Relaxed structures from a DFT study of EtSH adsorbed on Si0.5Ge0.5(100), with OH on each dimer's Si and H on its Ge, on alternate sides of the row

They can include metastable forms and reference structures, such as a clean host or a free molecule. Learned potentials proposed many of the starting structures, and made any amorphous part.

A slab (C2Ge28H30O4SSi28), relaxed in r2SCAN+rVV10 with the first 32 atoms held:
93
Lattice="11.0667 0 0 0 11.0667 0 0 0 32" pbc="T T F"
H 3.598 0.842 5.015
H 9.121 0.841 5.006
H 4.704 1.916 5.021
H 10.257 1.954 5.036
H 0.807 3.582 5.037
H 6.372 3.599 5.017
H 1.93 4.685 5.029
H 7.483 4.721 5.046
H 9.133 6.326 5.044
H 3.584 6.371 5
H 4.724 7.489 5.036
H 10.237 7.505 5.044
H 0.831 9.102 5.049
H 6.342 9.119 5.042
H 1.928 10.234 5.017
H 7.467 10.225 5.018
Ge 2.767 0 5.959
Ge 8.3 0 5.959
Si 0 2.767 5.959
Ge 5.533 2.767 5.959
Ge 2.767 5.533 5.959
Si 8.3 5.533 5.959
Si 0 8.3 5.959
Si 5.533 8.3 5.959
Si 1.383 1.383 7.343
Ge 6.917 1.383 7.343
Si 4.15 4.15 7.343
Ge 9.683 4.15 7.343
Si 1.383 6.917 7.343
Si 6.917 6.917 7.343
Ge 4.15 9.683 7.343
Ge 9.683 9.683 7.343
Si 2.723 2.81 8.675
Si 0.051 5.516 8.703
Ge 5.535 5.529 8.723
Ge 2.755 8.273 8.739
Si 8.259 8.304 8.688
Si 5.546 11.053 8.715
Ge 0 0.041 8.762
Ge 8.331 2.74 8.785
Ge 4.117 1.394 9.992
Ge 9.666 6.902 9.988
Si 1.369 4.132 10.135
Si 6.936 4.16 10.066
Si 1.398 9.69 10.057
Si 9.716 1.4 10.222
Ge 4.158 6.912 10.219
Ge 6.903 9.67 10.161
Ge 5.54 2.777 11.387
Si 8.289 5.539 11.359
Ge 11.06 8.315 11.378
Si 2.77 11.05 11.351
Si 0.03 2.774 11.569
Ge 2.728 5.49 11.628
Si 5.535 8.303 11.622
Ge 8.337 11.065 11.621
Si 1.446 1.289 12.796
Si 6.978 6.84 12.822
Si 4.087 9.763 12.828
Ge 6.84 1.428 12.948
Ge 9.646 4.243 12.863
Si 9.77 9.618 12.9
Ge 4.236 4.095 12.98
Ge 1.284 6.972 12.962
Si 4.995 0.444 14.119
Ge 3.252 2.155 14.115
Ge 8.773 7.797 14.096
Ge 2.258 8.893 14.115
Si 0.494 10.617 14.068
Ge 7.796 3.317 14.161
Si 6.102 5.088 14.154
Si 10.497 6.063 14.179
H 2.876 4.709 15.504
H 8.342 8.178 15.526
O 0.138 0.119 15.589
H 2.791 2.438 15.556
H 8.199 2.977 15.604
H 2.661 8.58 15.568
O 5.286 0.068 15.71
O 5.87 5.552 15.719
O 10.739 5.685 15.761
H 5.825 10.357 15.878
H 4.963 5.721 16.028
H 0.591 5.644 16.082
H 10.72 10.59 16.166
S 2.771 5.513 16.586
H 4.569 3.096 17.056
H 2.115 3.444 17.6
C 2.873 4.188 17.847
C 4.254 3.579 17.981
H 4.999 4.333 18.236
H 4.244 2.82 18.766
H 2.562 4.682 18.769

A slab (C2Ge28H30O4SSi28), relaxed in r2SCAN+rVV10 with the first 32 atoms held:
93
Lattice="11.0667 0 0 0 11.0667 0 0 0 32" pbc="T T F"
H 3.598 0.842 5.015
H 9.121 0.841 5.006
H 4.704 1.916 5.021
H 10.257 1.954 5.036
H 0.807 3.582 5.037
H 6.372 3.599 5.017
H 1.93 4.685 5.029
H 7.483 4.721 5.046
H 9.133 6.326 5.044
H 3.584 6.371 5
H 4.724 7.489 5.036
H 10.237 7.505 5.044
H 0.831 9.102 5.049
H 6.342 9.119 5.042
H 1.928 10.234 5.017
H 7.467 10.225 5.018
Ge 2.767 0 5.959
Ge 8.3 0 5.959
Si 0 2.767 5.959
Ge 5.533 2.767 5.959
Ge 2.767 5.533 5.959
Si 8.3 5.533 5.959
Si 0 8.3 5.959
Si 5.533 8.3 5.959
Si 1.383 1.383 7.343
Ge 6.917 1.383 7.343
Si 4.15 4.15 7.343
Ge 9.683 4.15 7.343
Si 1.383 6.917 7.343
Si 6.917 6.917 7.343
Ge 4.15 9.683 7.343
Ge 9.683 9.683 7.343
Si 2.721 2.81 8.674
Si 0.047 5.518 8.702
Ge 5.537 5.529 8.72
Ge 2.755 8.275 8.742
Si 8.258 8.305 8.689
Si 5.547 11.051 8.714
Ge 0.002 0.04 8.761
Ge 8.334 2.737 8.787
Ge 4.114 1.389 9.986
Ge 9.665 6.905 9.992
Si 1.363 4.133 10.131
Si 6.936 4.159 10.062
Si 1.397 9.694 10.063
Si 9.719 1.394 10.225
Ge 4.165 6.915 10.217
Ge 6.905 9.672 10.164
Ge 5.532 2.776 11.373
Si 8.285 5.538 11.36
Ge 11.055 8.322 11.384
Si 2.771 11.054 11.357
Si 0.033 2.767 11.571
Ge 2.723 5.498 11.611
Si 5.54 8.306 11.628
Ge 8.342 11.06 11.632
Si 1.448 1.289 12.808
Si 6.991 6.848 12.831
Si 4.085 9.762 12.831
Ge 6.835 1.434 12.933
Ge 4.208 4.083 12.95
Ge 9.64 4.235 12.855
Ge 1.292 6.979 12.949
Si 9.763 9.607 12.925
Si 5.011 0.428 14.109
Ge 3.264 2.158 14.126
Si 6.046 5.092 14.098
Ge 8.804 7.763 14.126
Ge 2.261 8.892 14.121
Si 0.486 10.606 14.078
Ge 7.77 3.334 14.152
Si 10.541 6.019 14.17
H 2.831 2.476 15.573
H 8.159 2.994 15.604
O 5.552 5.55 15.625
H 8.355 8.132 15.553
H 2.672 8.574 15.57
O 5.378 10.945 15.632
O 0.007 11.056 15.603
O 10.875 5.499 15.691
H 5.986 0.415 16.147
H 0.621 0.54 16.097
H 0.614 5.855 16.125
H 6.119 6.172 16.091
H 3.394 5.955 16.293
H 1.893 3.855 17.138
S 2.479 6.184 17.256
H 4.411 3.879 17.367
C 2.4 4.47 17.883
C 3.76 3.904 18.242
H 3.655 2.885 18.623
H 1.748 4.532 18.756
H 4.248 4.51 19.006

A slab (C2Ge28H30O4SSi28), relaxed in r2SCAN+rVV10 with the first 32 atoms held:
93
Lattice="11.0667 0 0 0 11.0667 0 0 0 32" pbc="T T F"
H 3.598 0.842 5.015
H 9.121 0.841 5.006
H 4.704 1.916 5.021
H 10.257 1.954 5.036
H 0.807 3.582 5.037
H 6.372 3.599 5.017
H 1.93 4.685 5.029
H 7.483 4.721 5.046
H 9.133 6.326 5.044
H 3.584 6.371 5
H 4.724 7.489 5.036
H 10.237 7.505 5.044
H 0.831 9.102 5.049
H 6.342 9.119 5.042
H 1.928 10.234 5.017
H 7.467 10.225 5.018
Ge 2.767 0 5.959
Ge 8.3 0 5.959
Si 0 2.767 5.959
Ge 5.533 2.767 5.959
Ge 2.767 5.533 5.959
Si 8.3 5.533 5.959
Si 0 8.3 5.959
Si 5.533 8.3 5.959
Si 1.383 1.383 7.343
Ge 6.917 1.383 7.343
Si 4.15 4.15 7.343
Ge 9.683 4.15 7.343
Si 1.383 6.917 7.343
Si 6.917 6.917 7.343
Ge 4.15 9.683 7.343
Ge 9.683 9.683 7.343
Si 2.724 2.808 8.675
Si 0.048 5.516 8.702
Ge 5.539 5.527 8.721
Ge 2.755 8.274 8.742
Si 8.255 8.307 8.688
Si 5.545 11.052 8.714
Ge 0 0.042 8.76
Ge 8.333 2.738 8.787
Ge 4.118 1.39 9.992
Ge 9.661 6.904 9.986
Si 1.366 4.132 10.13
Si 6.934 4.155 10.067
Si 1.398 9.698 10.057
Si 9.717 1.396 10.226
Ge 4.167 6.914 10.216
Ge 6.902 9.673 10.165
Ge 5.536 2.773 11.387
Si 8.283 5.539 11.358
Ge 11.05 8.325 11.368
Si 2.771 11.054 11.358
Ge 8.333 0.001 11.633
Si 0.037 2.767 11.57
Ge 2.732 5.49 11.61
Si 5.536 8.307 11.63
Si 1.457 1.296 12.812
Si 6.98 6.841 12.83
Si 4.085 9.767 12.834
Ge 9.637 4.229 12.851
Ge 1.295 6.983 12.924
Si 9.762 9.612 12.909
Ge 6.831 1.428 12.957
Ge 4.21 4.077 12.964
Si 5.01 0.416 14.144
Ge 3.266 2.155 14.149
Si 6.042 5.093 14.12
Si 10.541 6.028 14.132
Ge 8.803 7.766 14.102
Ge 2.258 8.887 14.116
Si 0.488 10.605 14.058
Ge 7.771 3.338 14.157
H 8.373 8.116 15.542
H 2.812 2.496 15.582
H 8.194 3.021 15.603
O 5.565 5.547 15.644
H 2.643 8.546 15.568
O 5.365 10.928 15.649
O 11.053 11.052 15.587
O 10.89 5.505 15.667
H 6.144 0.253 16.102
H 0.573 0.575 16.071
H 6.167 6.121 16.126
H 0.44 6.039 16.175
H 8.9 0.374 16.295
H 7.378 9.371 17.174
S 7.987 0.627 17.254
H 9.894 9.367 17.403
C 7.891 9.992 17.91
C 9.245 9.417 18.279
H 9.129 8.407 18.679
H 7.24 10.075 18.781
H 9.741 10.033 19.03

A slab (C2Ge28H30O4SSi28), relaxed in r2SCAN+rVV10 with the first 32 atoms held:
93
Lattice="11.0667 0 0 0 11.0667 0 0 0 32" pbc="T T F"
H 3.598 0.842 5.015
H 9.121 0.841 5.006
H 4.704 1.916 5.021
H 10.257 1.954 5.036
H 0.807 3.582 5.037
H 6.372 3.599 5.017
H 1.93 4.685 5.029
H 7.483 4.721 5.046
H 9.133 6.326 5.044
H 3.584 6.371 5
H 4.724 7.489 5.036
H 10.237 7.505 5.044
H 0.831 9.102 5.049
H 6.342 9.119 5.042
H 1.928 10.234 5.017
H 7.467 10.225 5.018
Ge 2.767 0 5.959
Ge 8.3 0 5.959
Si 0 2.767 5.959
Ge 5.533 2.767 5.959
Ge 2.767 5.533 5.959
Si 8.3 5.533 5.959
Si 0 8.3 5.959
Si 5.533 8.3 5.959
Si 1.383 1.383 7.343
Ge 6.917 1.383 7.343
Si 4.15 4.15 7.343
Ge 9.683 4.15 7.343
Si 1.383 6.917 7.343
Si 6.917 6.917 7.343
Ge 4.15 9.683 7.343
Ge 9.683 9.683 7.343
Si 2.722 2.808 8.674
Si 0.046 5.517 8.704
Ge 5.538 5.531 8.721
Ge 2.757 8.275 8.742
Si 8.256 8.303 8.688
Si 5.546 11.049 8.715
Ge 0.002 0.042 8.76
Ge 8.333 2.74 8.787
Ge 4.115 1.388 9.988
Ge 9.657 6.902 9.994
Si 1.367 4.134 10.129
Si 6.937 4.163 10.065
Si 1.4 9.697 10.058
Si 9.718 1.397 10.222
Ge 4.167 6.915 10.219
Ge 6.901 9.664 10.166
Ge 5.527 2.785 11.37
Si 8.276 5.543 11.375
Ge 11.05 8.328 11.369
Si 2.772 11.052 11.361
Si 0.037 2.769 11.566
Ge 2.733 5.491 11.611
Si 5.541 8.297 11.641
Ge 8.339 11.058 11.62
Si 1.45 1.294 12.809
Si 4.084 9.757 12.842
Ge 6.835 1.432 12.914
Ge 9.642 4.227 12.856
Si 6.978 6.835 12.867
Ge 1.29 6.981 12.923
Si 9.763 9.613 12.911
Ge 4.228 4.098 12.964
Si 5.001 0.45 14.092
Ge 3.259 2.179 14.126
Si 10.536 6.033 14.14
Ge 8.803 7.779 14.117
Ge 2.241 8.893 14.114
Si 0.476 10.616 14.07
Ge 7.785 3.304 14.15
Si 6.081 5.059 14.167
H 2.835 2.487 15.576
H 8.186 2.946 15.592
H 8.394 8.155 15.552
H 2.612 8.554 15.57
O 5.387 10.977 15.624
O -0.001 11.057 15.599
O 10.896 5.499 15.669
O 5.811 5.367 15.756
H 5.351 6.19 16.03
H 0.573 0.606 16.062
H 5.78 0.555 16.219
H 0.337 6.096 16.225
H 5.158 8.957 16.364
S 4.848 7.964 17.221
H 7.14 7.239 17.342
H 7.295 9.736 17.399
C 6.497 7.826 17.999
C 7.111 9.174 18.317
H 8.069 9.043 18.825
H 6.325 7.241 18.903
H 6.456 9.765 18.958

A slab (Ge28H24O4Si28), relaxed in r2SCAN+rVV10 with the first 32 atoms held:
84
Lattice="11.0667 0 0 0 11.0667 0 0 0 28" pbc="T T F"
H 3.598 0.842 5.015
H 9.121 0.841 5.006
H 4.704 1.916 5.021
H 10.257 1.954 5.036
H 0.807 3.582 5.037
H 6.372 3.599 5.017
H 1.93 4.685 5.029
H 7.483 4.721 5.046
H 9.133 6.326 5.044
H 3.584 6.371 5
H 4.724 7.489 5.036
H 10.237 7.505 5.044
H 0.831 9.102 5.049
H 6.342 9.119 5.042
H 1.928 10.234 5.017
H 7.467 10.225 5.018
Ge 2.767 0 5.959
Ge 8.3 0 5.959
Si 0 2.767 5.959
Ge 5.533 2.767 5.959
Ge 2.767 5.533 5.959
Si 8.3 5.533 5.959
Si 0 8.3 5.959
Si 5.533 8.3 5.959
Si 1.383 1.383 7.343
Ge 6.917 1.383 7.343
Si 4.15 4.15 7.343
Ge 9.683 4.15 7.343
Si 1.383 6.917 7.343
Si 6.917 6.917 7.343
Ge 4.15 9.683 7.343
Ge 9.683 9.683 7.343
Si 2.723 2.808 8.674
Si 0.047 5.515 8.703
Ge 5.537 5.53 8.721
Ge 2.755 8.276 8.742
Si 8.257 8.305 8.688
Si 5.546 11.05 8.714
Ge 0 0.042 8.761
Ge 8.334 2.739 8.787
Ge 4.116 1.389 9.989
Ge 9.662 6.902 9.989
Si 1.365 4.13 10.131
Si 6.936 4.16 10.064
Si 1.399 9.697 10.06
Si 9.716 1.396 10.226
Ge 4.164 6.915 10.218
Ge 6.904 9.671 10.165
Ge 5.537 2.775 11.375
Si 8.281 5.542 11.363
Ge 11.056 8.32 11.371
Si 2.77 11.056 11.361
Si 0.034 2.767 11.572
Ge 2.73 5.489 11.61
Si 5.537 8.307 11.631
Ge 8.337 11.063 11.631
Si 1.455 1.297 12.819
Si 6.979 6.841 12.843
Si 4.09 9.772 12.837
Ge 6.831 1.43 12.945
Ge 9.639 4.234 12.856
Ge 1.292 6.974 12.936
Si 9.776 9.616 12.909
Ge 4.223 4.084 12.955
Si 4.987 0.46 14.133
Ge 3.252 2.183 14.148
Si 6.071 5.072 14.137
Ge 8.794 7.788 14.111
Ge 2.263 8.88 14.112
Si 0.503 10.612 14.078
Ge 7.782 3.32 14.164
Si 10.517 6.052 14.153
H 8.375 8.16 15.546
O 0.145 0.116 15.596
H 2.824 2.524 15.584
H 8.188 2.985 15.608
H 2.664 8.539 15.561
O 5.298 0.075 15.716
O 5.765 5.46 15.719
O 10.804 5.693 15.744
H 0.151 4.848 15.941
H 5.06 6.089 15.892
H 6.031 10.545 15.886
H 10.888 10.545 16.237
